Relaxed surfaces of PtAs (P-3m1)

Miller indices refer to the conventional cell with roughly a = 3.8 Å, c = 6.0 Å. A slab's termination, or an adsorbate's site, needn't be the most stable one. Unless it was free, the lattice is the bulk crystal's, which may come from another functional.

A (0001) slab (6 As and 6 Pt atoms), relaxed in PBEsol:
12
Lattice="3.8354 0 0 -1.9177 3.3215 0 0 0 29.7528" pbc="T T F"
As 0 0 7.175
Pt 1.918 1.107 8.02
Pt 0 2.214 9.638
As 0 0 10.628
As 0 0 13.128
Pt 1.918 1.107 14.064
Pt 0 2.214 15.689
As 0 0 16.625
As 0 0 19.124
Pt 1.918 1.107 20.114
Pt 0 2.214 21.733
As 0 0 22.578
